Relaxed structures from a DFT study of these cases:
- an O vacancy with added 2 F near the interface of amorphous Al2O3 on amorphous In3GaZn2O8
- an O vacancy near the interface of amorphous Al2O3 on amorphous In3GaZn2O8

They can include metastable forms and reference structures, such as a clean host or a free molecule. Learned potentials proposed many of the starting structures, and made any amorphous part.

A periodic cell (Al52F2Ga10In30O157Zn20, charge +2), relaxed in r2SCAN:
271
Lattice="11 0 0 0 11 0 0 0 26.1985" pbc="T T T"
O 7.525 9.454 0.241
O 0.318 10.058 0.2
In 8.254 3.505 0.368
In 2.544 3.745 0.607
O 5.545 7.151 0.636
Zn 3.562 0.312 0.731
Zn 6.886 0.195 0.801
O 9.218 5.17 1.044
Ga 5.724 5.257 1.025
O 5.948 3.188 1.133
In 3.463 7.447 1.088
In 9.371 9.081 1.084
O 1.307 7.722 1.154
O 3.842 5.214 1.398
In 0.085 6.023 1.389
Zn 0.038 2.466 1.589
O 3.257 9.662 1.718
O 9.18 2.274 1.752
O 3.266 2.019 1.878
Zn 1.325 9.689 1.936
O 1.033 4.004 2.264
O 5.801 0.046 2.439
O 0.839 0.82 2.503
O 9.361 7.503 2.475
O 8.828 10.516 2.56
In 5.295 2.077 2.722
Zn 8.455 5.676 2.747
O 6.506 5.605 2.756
O 3.931 7.269 3.164
Ga 10.331 0.112 3.423
Ga 2.307 1.532 3.428
Zn 4.097 5.183 3.379
In 4.295 9.469 3.533
Zn 8.868 2.7 3.596
O 0.553 6.53 3.596
O 0.254 9.468 3.621
O 7.132 1.924 3.85
O 9.4 4.48 4.09
Ga 10.19 7.753 4.128
O 4.609 3.46 4.164
In 7.274 10.679 4.153
O 3.465 0.347 4.277
In 0.601 4.471 4.3
Zn 2.297 7.149 4.268
O 6.134 8.905 4.26
In 6.404 6.863 4.531
O 10.013 1.417 4.631
O 1.725 2.576 4.848
O 2.642 5.31 4.812
O 8.513 7.063 5.116
O 2.948 8.729 5.243
Zn 1.2 9.537 5.381
In 6.255 2.742 5.531
O 6.822 4.814 5.534
O 8.791 10.072 5.609
O 6.279 0.471 5.934
O 10.872 8.127 5.866
Zn 4.274 0.426 6.025
In 3.189 3.779 5.987
In 8.939 5.104 6.146
O 0.084 4.918 6.282
O 5.177 6.793 6.267
In 9.508 0.755 6.571
Zn 1.187 1.716 6.553
O 4.506 2.33 6.615
F 8.114 2.569 6.57
In 8.909 8.387 6.895
O 0.847 10.754 6.862
Zn 0.502 6.612 7.03
In 3.949 8.204 7.106
Zn 5.976 5.343 7.235
O 10.563 2.302 7.406
O 4.326 10.247 7.57
O 2.173 2.985 7.708
O 9.639 6.584 7.775
O 1.829 7.814 7.846
O 7.149 8.724 7.947
O 7.686 4.747 7.963
In 6.477 10.785 7.974
Ga 0.933 9.494 8.238
O 4.542 4.668 8.302
O 8.435 0.583 8.382
In 4.034 2.544 8.7
O 10.175 9.215 8.827
O 6.02 1.741 8.896
In 7.901 2.752 8.879
In 0.429 3.042 9.131
O 4.369 8.012 9.235
Zn 8.911 5.58 9.258
O 3.187 0.988 9.774
O 9.543 3.828 9.812
Zn 2.324 7.498 9.816
O 1.841 9.592 9.848
In 4 10.096 9.828
In 6.571 8.137 9.865
O 6.119 10.175 10.138
In 9.283 0.045 10.229
O 10.935 1.248 10.185
F 6.806 4.012 10.339
In 4.814 5.089 10.321
Ga 10.168 8.052 10.33
O 1.805 3.829 10.432
O 8.528 7.147 10.389
Zn 1.544 0.389 10.637
O 0.546 6.904 10.599
O 4.46 3.106 10.796
O 8.025 1.613 10.918
Zn 6.031 1.826 10.938
O 3.205 6.327 11.123
O 6.04 6.521 11.163
O 9.866 9.485 11.537
Ga 2.852 2.823 11.652
In 9.18 2.987 11.94
In 1.361 5.386 11.916
O 3.783 9.589 12.01
Zn 7.891 6.395 12.149
O 2.064 1.298 12.286
In 4.513 7.527 12.309
O 10.87 3.939 12.504
O 5.407 1.241 12.668
O 6.274 8.608 12.69
O 8.08 4.609 12.767
Zn 5.57 10.374 12.776
O 2.872 4.166 12.901
O 10.004 1.362 13.29
Ga 9.93 8.968 13.321
O 8.697 7.579 13.504
Ga 0.813 1.433 13.612
In 2.472 9.468 13.643
O 0.633 8.383 13.735
O 0.831 5.689 14.042
O 3.41 7.539 14
Ga 5.919 2.046 14.216
O 5.685 3.896 14.224
Al 10.952 4.207 14.239
Al 7.509 4.221 14.371
Zn 3.852 4.47 14.431
O 7.726 2.425 14.482
In 7.157 8.533 14.609
O 1.33 10.949 14.559
O 6.349 10.483 14.66
O 0.954 2.859 14.762
O 9.393 9.917 14.839
Al 0.735 7.117 14.978
In 9.158 1.07 15.232
O 9.498 4.434 15.262
O 7.299 5.696 15.424
O 3.085 9.402 15.708
O 5.25 1.59 15.925
O 4.054 5.794 15.912
O 10.203 7.275 15.895
Al 3.649 7.656 15.855
O 5.63 7.701 15.936
Al 8.97 6 16.053
O 1.929 6.91 16.22
Al 6.134 0.077 16.295
O 3.025 3.55 16.271
Al 9.761 8.98 16.346
Al 1.838 10.534 16.26
Al 5.761 5.882 16.426
Al 1.245 2.641 16.539
O 8.077 8.463 16.646
O 10.408 2.05 16.71
Al 2.377 5.215 16.696
O 7.822 0.396 16.788
O 2.104 1.147 16.856
O 0.296 9.742 16.922
Al 4.541 2.883 16.96
O 0.664 4.345 17.018
O 5.726 4.2 17.23
Al 9.77 3.627 17.299
O 5.49 9.864 17.395
Al 6.526 8.297 17.505
O 8.889 5.218 17.642
O 8.034 2.912 17.773
O 3.854 7.771 17.858
O 6.592 6.441 17.988
Al 7.25 4.466 18.132
O 2.586 10.266 18.212
Al 7.904 1.261 18.329
O 4.198 2.051 18.448
O 2.541 5.324 18.447
Al 4.082 9.422 18.351
Al 2.542 1.143 18.698
O 1.425 2.589 18.745
Al 0.827 9.644 18.66
Al 2.695 6.988 18.937
O 10.2 3.523 19.134
Al 1.089 4.386 19.058
O 6.458 0.648 19.163
O 1.306 8.023 19.153
O 10.124 9.122 19.237
O 6.809 8.587 19.258
O 9.306 0.911 19.352
O 0.775 0.233 19.531
Al 10.865 1.876 19.486
O 0.037 5.782 19.464
Al 7.188 6.853 19.705
O 7.464 4.765 19.882
Al 9.406 5.056 19.911
Al 10.635 7.473 19.882
Al 5.055 1.588 19.958
O 8.906 6.84 20.032
O 4.51 9.402 20.143
Al 9.444 10.378 20.244
Al 6.357 10.043 20.29
O 3.328 0.922 20.393
O 3.41 6.818 20.536
O 1.82 4.318 20.867
O 5.91 6.441 20.886
O 5.875 2.881 20.957
O 7.946 10.247 21.077
O 0.411 1.925 21.236
Al 6.106 4.681 21.309
Al 4.794 7.809 21.298
Al 0.923 0.212 21.431
O 5.543 0.411 21.386
O 2.059 9.852 21.538
Al 3.769 10.531 21.471
O 9.784 4.652 21.613
Al 2.915 5.513 21.602
O 0.12 7.46 21.607
O 10.393 10.401 21.71
O 6.124 8.832 21.986
Al 1.346 3.107 22.06
O 4.326 4.607 22.201
Al 6.46 1.731 22.276
Al 1.68 8.19 22.385
Al 0.057 5.754 22.506
O 3.583 8.266 22.593
O 8.131 2.27 22.68
O 1.83 6.319 22.747
Al 7.533 9.584 22.657
O 7.147 4.849 22.822
Al 8.767 4.047 22.941
O 2.73 2.418 22.985
O 0.61 4.057 23.302
O 3.946 10.922 23.289
O 0.965 0.426 23.415
Al 10.426 10.013 23.413
Al 4.104 3.414 23.497
O 8.955 8.905 23.466
O 7.014 0.08 23.598
O 5.554 2.399 23.679
O 9.819 5.914 23.775
Al 2.602 0.864 23.859
O 0.705 8.806 23.855
O 4.963 6.42 24.119
Al 8.437 1.411 24.239
Al 6.52 5.751 24.229
Al 4.096 7.89 24.216
Al 5.372 10.786 24.342
Al 9.21 7.388 24.418
O 9.787 0.309 24.563
O 9.294 3.384 24.586
O 7.514 7.109 24.835
O 5.327 9.087 24.829
Al 0.022 3.861 24.928
O 3.974 3.389 25.282
O 2.762 8.024 25.343
Al 0.478 0.609 25.353
O 2.298 0.624 25.537
Al 5.649 2.58 25.578
O 6.572 4.596 25.573
Al 0.971 8.403 25.617
O 7.423 1.768 25.667
O 5.15 0.752 25.827
O 0.408 2.341 25.84
O 10.217 7.75 25.824
Al 6.5 8.193 25.82
O 0.983 4.949 25.945

A periodic cell (Al52F2Ga10In30O157Zn20, charge +1, net moment 1 μB), relaxed in r2SCAN:
271
Lattice="11 0 0 0 11 0 0 0 26.1985" pbc="T T T"
O 7.526 9.48 0.208
O 0.326 10.075 0.18
In 8.251 3.509 0.377
In 2.551 3.758 0.594
O 5.559 7.163 0.63
Zn 3.594 0.358 0.741
Zn 6.931 0.231 0.815
O 9.237 5.175 0.982
Ga 5.723 5.264 1.019
In 9.384 9.12 1.022
O 5.972 3.2 1.135
In 3.475 7.46 1.07
O 1.322 7.746 1.136
O 3.847 5.222 1.407
In 0.087 6.051 1.354
Zn 0.034 2.479 1.578
O 9.178 2.252 1.738
O 3.258 9.688 1.69
O 3.283 2.055 1.888
Zn 1.328 9.713 1.923
O 1.052 4.006 2.23
O 5.818 0.131 2.425
O 9.387 7.514 2.368
O 0.842 0.832 2.508
O 8.797 10.536 2.509
O 6.528 5.604 2.736
Zn 8.463 5.714 2.675
In 5.308 2.149 2.768
O 3.929 7.285 3.144
Ga 10.296 0.134 3.377
Ga 2.313 1.564 3.43
Zn 4.049 5.178 3.404
In 4.255 9.497 3.514
Zn 8.855 2.699 3.575
O 0.535 6.533 3.555
O 0.198 9.472 3.576
O 7.123 1.983 3.939
O 9.434 4.484 3.978
Ga 10.158 7.766 4.047
In 7.244 10.736 4.143
O 3.491 0.377 4.244
O 4.658 3.528 4.215
Zn 2.277 7.142 4.232
O 6.104 8.971 4.212
In 0.635 4.462 4.263
In 6.339 6.92 4.417
O 9.962 1.396 4.629
O 1.737 2.6 4.846
O 2.606 5.304 4.816
O 8.454 7.066 4.938
O 2.829 8.775 5.164
Zn 1.07 9.518 5.364
O 8.752 10.037 5.541
In 6.221 2.79 5.632
O 6.893 4.827 5.752
O 10.762 8.081 5.83
Zn 4.276 0.422 6.001
O 6.297 0.502 5.98
In 8.964 5.112 5.968
O 4.95 6.82 5.979
In 3.138 3.896 6.18
O 0.077 4.877 6.244
Zn 1.108 1.708 6.476
In 9.475 0.66 6.57
O 4.416 2.283 6.589
In 8.78 8.317 6.793
O 0.704 10.717 6.843
F 7.981 2.766 6.888
Zn 0.354 6.577 7.027
In 3.814 8.189 6.988
Zn 5.758 5.553 7.162
O 10.469 2.258 7.314
O 4.264 10.197 7.528
O 9.348 6.427 7.635
O 2.068 2.85 7.742
O 1.7 7.773 7.792
O 7.042 8.723 7.815
O 4.256 4.587 8.035
In 6.415 10.721 7.986
Ga 0.815 9.444 8.211
O 8.421 0.426 8.408
In 3.983 2.451 8.665
O 6.604 5.919 8.807
O 10.085 9.09 8.821
O 5.988 1.635 8.949
In 7.955 2.466 9.031
In 0.298 3.046 9.054
O 4.191 7.867 9.099
Zn 8.525 5.559 9.21
O 9.388 3.873 9.527
In 6.533 7.869 9.68
In 3.906 9.958 9.749
O 3.27 0.916 9.841
Zn 2.292 7.412 9.751
O 1.757 9.582 9.78
O 10.932 1.172 10.03
In 4.922 5.167 10.046
O 6.019 9.904 10.15
In 9.332 10.933 10.258
O 1.626 3.819 10.419
F 6.818 3.788 10.351
Ga 10.124 7.976 10.356
O 8.509 7.115 10.47
Zn 1.555 0.406 10.584
O 0.552 6.878 10.555
O 4.371 3.238 10.664
O 8.064 1.481 11.002
Zn 5.915 1.956 10.971
O 3.179 6.233 11.047
O 5.97 6.464 11.325
Ga 2.797 2.885 11.553
O 9.912 9.418 11.572
In 1.259 5.356 11.876
O 3.669 9.435 11.891
O 2.036 1.355 12.226
Zn 7.806 6.414 12.236
Zn 5.603 10.289 12.235
In 9.01 2.833 12.252
In 4.464 7.428 12.35
O 10.724 3.903 12.525
O 5.414 1.122 12.592
O 7.937 4.58 12.811
O 6.156 8.608 12.834
O 2.806 4.176 12.877
O 10.051 1.258 13.358
Ga 9.921 8.913 13.362
Ga 0.862 1.421 13.617
O 8.642 7.58 13.579
In 2.499 9.435 13.625
O 0.632 8.382 13.774
O 0.785 5.691 13.985
O 3.339 7.492 14.012
O 5.556 3.579 14.249
Al 10.954 4.192 14.245
Ga 5.981 1.658 14.254
Al 7.247 4.114 14.335
O 7.77 2.362 14.371
Zn 3.802 4.294 14.451
O 1.424 10.953 14.547
In 7.121 8.698 14.628
O 1.001 2.864 14.751
O 6.49 10.72 14.764
O 9.404 9.893 14.869
Al 0.74 7.088 14.981
In 9.181 1.022 15.295
O 9.594 4.397 15.36
O 7.247 5.546 15.438
O 3.111 9.369 15.712
Al 3.649 7.621 15.844
O 4.061 5.75 15.88
O 10.198 7.238 15.898
O 5.636 7.68 15.938
Al 8.942 5.959 16.007
O 5.319 1.56 16.064
O 1.931 6.867 16.224
O 3.05 3.514 16.278
Al 1.876 10.511 16.257
Al 5.744 5.868 16.448
Al 9.771 8.941 16.364
Al 6.23 0.099 16.467
Al 1.268 2.625 16.547
O 8.07 8.46 16.641
O 10.445 2.048 16.715
Al 2.408 5.19 16.708
O 7.939 0.364 16.908
O 2.112 1.126 16.869
O 0.319 9.72 16.913
Al 4.568 2.867 16.997
O 0.72 4.331 17.029
Al 9.802 3.659 17.245
O 5.709 4.204 17.287
O 5.515 9.821 17.42
Al 6.537 8.261 17.512
O 8.892 5.238 17.641
O 8.052 2.923 17.749
O 3.86 7.739 17.859
O 6.601 6.432 17.991
Al 7.268 4.473 18.125
O 2.606 10.252 18.216
Al 4.089 9.39 18.348
Al 7.946 1.307 18.393
O 4.181 2.058 18.491
O 2.58 5.306 18.457
Al 2.545 1.129 18.716
Al 0.843 9.642 18.654
O 1.447 2.588 18.758
Al 2.699 6.972 18.945
Al 1.106 4.389 19.05
O 6.46 0.662 19.139
O 10.22 3.533 19.105
O 1.324 8.026 19.155
O 10.14 9.13 19.235
O 6.828 8.57 19.265
O 9.329 0.948 19.417
O 0.062 5.792 19.437
O 0.792 0.237 19.52
Al 10.888 1.896 19.49
Al 7.21 6.84 19.712
O 7.48 4.76 19.879
Al 9.434 5.065 19.876
Al 10.653 7.472 19.886
Al 5.052 1.582 19.979
O 8.924 6.84 20.027
O 4.524 9.387 20.137
Al 9.466 10.384 20.249
Al 6.369 10.03 20.282
O 3.322 0.903 20.422
O 3.421 6.817 20.543
O 1.832 4.329 20.875
O 5.923 6.43 20.883
O 5.892 2.867 20.967
O 7.959 10.251 21.064
O 0.437 1.93 21.237
Al 6.124 4.669 21.304
Al 4.815 7.801 21.291
Al 0.95 0.218 21.422
O 5.558 0.397 21.373
O 2.06 9.84 21.531
Al 3.776 10.499 21.481
O 9.813 4.659 21.583
Al 2.929 5.518 21.617
O 0.128 7.463 21.606
O 10.413 10.42 21.711
O 6.148 8.825 21.978
Al 1.363 3.115 22.061
O 4.346 4.608 22.198
Al 6.487 1.709 22.288
Al 1.683 8.179 22.371
Al 0.081 5.767 22.481
O 3.605 8.293 22.576
Al 7.544 9.6 22.65
O 8.152 2.292 22.663
O 7.165 4.861 22.815
O 1.857 6.324 22.769
Al 8.798 4.087 22.925
O 2.747 2.434 22.992
O 0.612 4.061 23.296
O 3.962 10.93 23.289
O 0.991 0.438 23.416
Al 10.441 10.024 23.408
Al 4.126 3.422 23.495
O 8.966 8.918 23.46
O 7.014 0.101 23.569
O 5.57 2.404 23.678
O 9.81 5.896 23.747
O 0.724 8.822 23.843
Al 2.627 0.878 23.861
O 4.978 6.438 24.104
Al 8.501 1.493 24.238
Al 6.53 5.76 24.219
Al 4.11 7.906 24.197
Al 5.391 10.8 24.343
Al 9.223 7.386 24.391
O 9.807 0.332 24.553
O 9.306 3.371 24.572
O 7.528 7.116 24.826
O 5.339 9.098 24.816
Al 0.031 3.877 24.923
Al 0.501 0.629 25.338
O 3.992 3.404 25.281
O 2.78 8.036 25.327
O 2.318 0.647 25.541
Al 5.666 2.588 25.574
O 6.573 4.605 25.564
Al 0.992 8.415 25.597
O 7.441 1.784 25.651
O 5.167 0.77 25.82
O 0.423 2.359 25.832
O 10.241 7.757 25.784
Al 6.51 8.203 25.805
O 0.998 4.973 25.923

A periodic cell (Al52F2Ga10In30O157Zn20, charge +1, net moment 1 μB), relaxed in r2SCAN:
271
Lattice="11 0 0 0 11 0 0 0 26.1985" pbc="T T T"
O 0.332 10.15 0.197
O 7.529 9.488 0.251
In 8.247 3.505 0.375
In 2.52 3.808 0.544
O 5.558 7.162 0.596
Zn 6.862 0.226 0.82
Zn 3.54 0.418 0.754
O 9.226 5.208 0.911
Ga 5.708 5.267 1.016
In 3.492 7.506 1.077
O 1.35 7.823 1.138
In 9.4 9.214 1.069
O 5.958 3.197 1.151
In 0.062 6.148 1.257
O 3.834 5.246 1.407
Zn 0.022 2.496 1.555
O 3.261 9.742 1.71
O 9.167 2.281 1.767
O 3.268 2.098 1.898
Zn 1.328 9.761 1.964
O 1.019 4.072 2.12
O 9.397 7.555 2.366
O 5.838 0.141 2.474
O 0.824 0.875 2.553
Zn 8.456 5.752 2.615
O 8.848 10.583 2.613
O 6.528 5.627 2.707
In 5.301 2.154 2.798
O 3.97 7.33 3.142
Zn 4.045 5.197 3.4
Ga 10.338 0.172 3.507
Ga 2.311 1.605 3.455
O 0.583 6.63 3.492
In 4.301 9.558 3.518
Zn 8.87 2.696 3.613
O 0.232 9.502 3.655
O 9.437 4.517 3.909
O 7.135 2.008 3.986
In 0.667 4.608 4.099
Ga 10.169 7.795 4.051
O 3.516 0.439 4.247
O 4.625 3.538 4.233
Zn 2.327 7.212 4.237
O 6.131 8.975 4.231
In 7.282 10.74 4.215
In 6.323 6.912 4.43
O 10.034 1.443 4.796
O 1.705 2.761 4.753
O 2.611 5.373 4.826
O 8.469 7.069 4.928
O 2.874 8.819 5.2
Zn 1.094 9.475 5.459
O 6.811 4.893 5.619
O 8.831 9.981 5.559
In 6.19 2.785 5.666
O 10.807 7.953 5.849
In 8.889 5.097 5.888
Zn 4.226 0.394 6.043
O 6.283 0.501 5.992
O 4.93 6.811 6.002
In 3.146 3.893 6.146
O 0.045 4.716 6.137
Zn 0.489 2.674 6.273
O 4.37 2.262 6.596
In 9.748 0.418 6.719
In 8.834 8.223 6.814
F 7.838 3.111 7.017
Zn 0.364 6.42 7.029
In 3.828 8.172 7.033
O 0.685 10.532 7.003
Zn 5.762 5.534 7.157
O 10.181 2.241 7.575
O 9.379 6.256 7.622
O 4.269 10.173 7.561
O 1.939 2.943 7.681
O 1.73 7.604 7.833
O 7.066 8.624 7.751
In 6.438 10.643 7.961
O 4.285 4.537 8.055
Ga 0.854 9.263 8.313
O 8.457 0.273 8.414
In 3.925 2.422 8.655
O 6.653 5.852 8.794
O 6.013 1.577 8.894
O 10.111 8.926 8.881
In 8.061 2.345 8.963
O 4.242 7.848 9.144
In 0.363 2.878 9.202
Zn 8.561 5.415 9.24
In 6.566 7.811 9.648
O 9.448 3.744 9.8
Zn 2.362 7.292 9.771
In 3.995 9.95 9.822
O 3.232 0.89 9.861
O 1.844 9.45 9.856
In 5.023 5.051 10.066
O 6.104 9.853 10.066
O 10.9 1.043 10.173
F 6.898 3.719 10.283
In 9.274 10.798 10.31
Ga 10.174 7.833 10.417
O 1.755 3.655 10.469
O 8.547 7 10.467
Zn 1.55 0.261 10.642
O 0.618 6.755 10.612
O 4.464 3.122 10.673
Zn 5.986 1.788 10.903
O 8.044 1.394 10.985
O 3.255 6.145 11.072
O 6.017 6.41 11.33
Ga 2.921 2.701 11.601
O 9.934 9.307 11.599
In 1.388 5.23 11.912
In 9.126 2.884 11.977
O 3.771 9.472 12.005
Zn 7.843 6.318 12.209
O 2.074 1.209 12.285
In 4.494 7.386 12.331
O 10.819 3.867 12.518
O 5.372 1.17 12.636
O 8.035 4.502 12.79
O 6.204 8.547 12.811
Zn 5.532 10.299 12.768
O 2.88 4.016 12.909
O 10.013 1.281 13.317
Ga 9.926 8.841 13.385
Ga 0.83 1.359 13.611
O 8.668 7.482 13.577
In 2.464 9.38 13.643
O 0.634 8.286 13.775
O 3.376 7.452 14.012
O 0.863 5.582 14.061
Ga 5.916 1.904 14.221
Al 10.942 4.123 14.25
O 5.656 3.76 14.259
Al 7.453 4.117 14.386
Zn 3.842 4.362 14.448
O 7.72 2.326 14.486
O 1.331 10.869 14.563
In 7.152 8.514 14.653
O 6.361 10.496 14.667
O 0.952 2.78 14.774
O 9.386 9.834 14.872
Al 0.746 7.013 14.997
In 9.171 0.997 15.255
O 9.505 4.356 15.293
O 7.276 5.589 15.444
O 3.095 9.337 15.711
O 4.052 5.722 15.911
O 10.207 7.192 15.91
Al 3.646 7.588 15.861
O 5.242 1.524 15.958
Al 8.953 5.93 16.046
O 5.628 7.635 15.955
O 1.932 6.846 16.247
Al 6.139 0.029 16.328
O 3.023 3.482 16.285
Al 1.843 10.463 16.264
Al 5.751 5.816 16.447
Al 9.77 8.895 16.375
Al 1.243 2.58 16.559
O 10.408 1.994 16.738
Al 2.378 5.15 16.707
O 8.079 8.389 16.671
O 7.83 0.333 16.814
O 2.091 1.078 16.867
O 0.301 9.672 16.937
Al 4.537 2.82 16.982
O 0.667 4.292 17.02
Al 9.769 3.586 17.297
O 5.71 4.141 17.269
O 5.494 9.8 17.402
Al 6.52 8.23 17.522
O 8.879 5.17 17.649
O 8.031 2.86 17.777
O 3.858 7.713 17.866
O 6.585 6.382 18.004
Al 7.25 4.412 18.148
O 2.589 10.205 18.221
Al 7.901 1.215 18.346
Al 4.085 9.364 18.358
O 4.18 1.983 18.466
O 2.549 5.272 18.455
Al 2.524 1.08 18.714
O 1.425 2.55 18.74
Al 0.832 9.593 18.676
Al 2.695 6.936 18.947
O 10.195 3.486 19.144
Al 1.089 4.353 19.069
O 6.45 0.599 19.174
O 1.314 7.977 19.173
O 6.812 8.538 19.267
O 10.134 9.085 19.264
O 9.307 0.872 19.363
O 0.783 0.202 19.52
Al 10.863 1.842 19.476
O 0.039 5.745 19.465
Al 7.195 6.807 19.713
O 7.467 4.706 19.897
Al 9.416 5.031 19.913
Al 10.642 7.429 19.917
Al 5.033 1.524 19.976
O 8.905 6.803 20.029
O 4.515 9.351 20.144
Al 6.357 9.989 20.304
Al 9.446 10.343 20.26
O 3.309 0.855 20.419
O 3.425 6.781 20.541
O 1.839 4.292 20.865
O 5.916 6.394 20.884
O 5.856 2.824 20.964
O 7.946 10.218 21.087
O 0.418 1.908 21.224
Al 6.093 4.634 21.305
Al 4.811 7.765 21.298
Al 0.932 0.199 21.423
O 5.527 0.347 21.397
O 2.029 9.814 21.536
Al 3.752 10.444 21.503
O 9.762 4.673 21.643
Al 2.921 5.49 21.616
O 0.103 7.438 21.637
O 10.392 10.413 21.721
O 6.153 8.784 21.98
Al 1.357 3.086 22.053
O 4.342 4.583 22.196
Al 6.443 1.663 22.279
Al 1.665 8.156 22.383
Al 0.095 5.756 22.519
O 8.121 2.209 22.627
O 3.607 8.311 22.565
Al 7.539 9.562 22.673
O 7.144 4.813 22.814
O 1.879 6.315 22.77
Al 8.718 3.943 22.865
O 2.748 2.409 22.969
O 0.623 4.048 23.273
O 3.934 10.906 23.319
O 0.97 0.438 23.418
Al 10.439 10.027 23.423
Al 4.118 3.397 23.487
O 8.972 8.903 23.491
O 7.007 0.077 23.591
O 5.556 2.368 23.682
Al 2.606 0.876 23.864
O 9.989 5.907 23.913
O 0.723 8.827 23.858
O 5.005 6.457 24.053
Al 8.444 1.44 24.236
Al 6.54 5.749 24.216
Al 4.13 7.92 24.189
Al 9.272 7.385 24.446
Al 5.374 10.803 24.36
O 9.245 3.377 24.523
O 9.786 0.336 24.558
O 7.562 7.092 24.834
O 5.377 9.096 24.808
Al 10.943 4.033 24.877
Al 0.463 0.713 25.335
O 3.985 3.414 25.269
O 2.809 8.089 25.327
O 2.281 0.744 25.549
Al 5.652 2.6 25.588
O 6.545 4.587 25.559
Al 1.019 8.487 25.614
O 7.421 1.777 25.663
O 5.143 0.77 25.84
O 0.352 2.454 25.8
O 10.255 7.824 25.847
Al 6.543 8.2 25.805
O 1.01 5.063 25.865
